Relaxed surfaces of CuZnGe2Hf2 (Immm)

Miller indices refer to the conventional cell with roughly a = 3.8 Å, b = 3.8 Å, c = 13.7 Å. A slab's termination, or an adsorbate's site, needn't be the most stable one. Unless it was free, the lattice is the bulk crystal's, which may come from another functional.

A (112) slab with OH added as an adsorbate (8 Cu, 16 Ge, 1 H, 16 Hf, 1 O and 8 Zn atoms), relaxed in r2SCAN with the first 24 atoms held:
50
Lattice="5.3162 7.3157 0 -5.4041 7.3157 0 0 0 23.6494" pbc="T T F"
Ge 0.044 1.558 6.066
Ge 0 8.874 6.066
Hf -2.673 9.368 6.621
Hf 2.687 9.368 6.621
Zn -4.12 6.726 6.876
Zn 1.24 6.726 6.876
Ge -2.61 4.679 6.953
Ge 2.751 4.679 6.953
Cu -1.252 6.792 6.973
Cu 4.108 6.792 6.973
Hf 0.057 4.029 7.32
Hf 0.013 11.345 7.32
Ge -2.687 7.932 8.817
Ge 2.673 7.932 8.817
Hf 0.046 1.176 8.931
Hf 0.002 8.492 8.931
Zn -1.336 5.783 9.286
Zn 4.025 5.783 9.286
Cu -3.988 5.8 9.358
Cu 1.372 5.8 9.358
Hf -2.671 10.532 9.653
Hf 2.689 10.532 9.653
Ge 0.06 3.675 9.945
Ge 0.016 10.991 9.945
Ge 0.027 7.028 11.21
Ge -0.018 14.344 11.211
Hf -2.644 7.482 11.476
Hf 2.714 7.473 11.485
Cu -1.285 4.916 11.805
Cu -1.341 12.191 11.792
Zn 1.438 4.892 11.867
Zn 1.376 12.247 11.873
Hf 0.08 2.214 12.218
Hf 0.043 9.53 12.21
Ge 2.729 10.09 12.31
Ge -2.634 10.032 12.432
Hf 0.064 6.677 13.829
Hf -0.043 13.993 13.83
Ge -2.658 6.089 14.146
Cu 1.318 3.906 14.185
Ge 2.699 6.015 14.226
Cu 1.322 11.244 14.182
Zn -1.193 3.994 14.28
Zn -1.184 11.288 14.261
Hf 2.718 8.651 14.495
Hf -2.648 8.676 14.959
Ge -0.001 1.849 15.051
Ge 0.133 9.161 15.052
O -2.675 8.638 16.865
H -3.184 8.675 17.672

A (112) slab with OH added as an adsorbate (8 Cu, 16 Ge, 1 H, 16 Hf, 1 O and 8 Zn atoms), relaxed in r2SCAN with the first 24 atoms held:
50
Lattice="5.3162 7.3157 0 -5.4041 7.3157 0 0 0 23.6494" pbc="T T F"
Ge 0.044 1.558 6.066
Ge 0 8.874 6.066
Hf -2.673 9.368 6.621
Hf 2.687 9.368 6.621
Zn -4.12 6.726 6.876
Zn 1.24 6.726 6.876
Ge -2.61 4.679 6.953
Ge 2.751 4.679 6.953
Cu -1.252 6.792 6.973
Cu 4.108 6.792 6.973
Hf 0.057 4.029 7.32
Hf 0.013 11.345 7.32
Ge -2.687 7.932 8.817
Ge 2.673 7.932 8.817
Hf 0.046 1.176 8.931
Hf 0.002 8.492 8.931
Zn -1.336 5.783 9.286
Zn 4.025 5.783 9.286
Cu -3.988 5.8 9.358
Cu 1.372 5.8 9.358
Hf -2.671 10.532 9.653
Hf 2.689 10.532 9.653
Ge 0.06 3.675 9.945
Ge 0.016 10.991 9.945
Ge 0.033 7.028 11.207
Ge -0.019 14.377 11.219
Hf -2.634 7.488 11.468
Hf 2.712 7.482 11.479
Cu -1.309 4.896 11.82
Cu -1.312 12.22 11.815
Zn 1.401 12.247 11.798
Zn 1.422 4.921 11.887
Hf 0.032 9.529 12.23
Hf 0.064 2.246 12.272
Ge -2.64 10.087 12.32
Ge 2.72 10.078 12.379
Hf 0.029 6.652 13.83
Hf -0.021 13.958 13.835
Ge -2.661 6.021 14.086
Cu 1.122 11.317 14.066
Cu 1.385 3.899 14.238
Ge 2.691 6.088 14.187
Zn -1.311 11.276 14.335
Zn -1.085 4.027 14.454
Hf -2.594 8.623 14.492
Hf 2.722 8.774 14.663
Ge 0.26 1.714 15.014
Ge -0.003 9.112 15.057
O 3.061 10.329 15.97
H 2.349 10.843 16.369

A (112) slab (8 Cu, 16 Ge, 16 Hf and 8 Zn atoms), relaxed in r2SCAN with the first 24 atoms held:
48
Lattice="5.3162 7.3157 0 -5.4041 7.3157 0 0 0 23.6494" pbc="T T F"
Ge 0.044 1.558 6.066
Ge 0 8.874 6.066
Hf -2.673 9.368 6.621
Hf 2.687 9.368 6.621
Zn -4.12 6.726 6.876
Zn 1.24 6.726 6.876
Ge -2.61 4.679 6.953
Ge 2.751 4.679 6.953
Cu -1.252 6.792 6.973
Cu 4.108 6.792 6.973
Hf 0.057 4.029 7.32
Hf 0.013 11.345 7.32
Ge -2.687 7.932 8.817
Ge 2.673 7.932 8.817
Hf 0.046 1.176 8.931
Hf 0.002 8.492 8.931
Zn -1.336 5.783 9.286
Zn 4.025 5.783 9.286
Cu -3.988 5.8 9.358
Cu 1.372 5.8 9.358
Hf -2.671 10.532 9.653
Hf 2.689 10.532 9.653
Ge 0.06 3.675 9.945
Ge 0.016 10.991 9.945
Ge 0.025 7.033 11.207
Ge -0.017 14.349 11.207
Hf -2.647 7.488 11.495
Hf 2.713 7.485 11.496
Cu -1.293 4.909 11.793
Cu -1.336 12.223 11.792
Zn 1.416 4.922 11.869
Zn 1.375 12.239 11.87
Hf 0.083 2.214 12.222
Hf 0.039 9.529 12.222
Ge -2.631 10.089 12.339
Ge 2.729 10.088 12.337
Hf 0.027 6.679 13.831
Hf -0.017 13.997 13.831
Cu 1.334 3.916 14.185
Ge -2.666 6.031 14.205
Ge 2.695 6.028 14.207
Cu 1.3 11.229 14.183
Zn -1.156 3.984 14.276
Zn -1.189 11.301 14.279
Hf -2.645 8.655 14.536
Hf 2.716 8.653 14.535
Ge 0.087 1.833 15.087
Ge 0.043 9.144 15.085
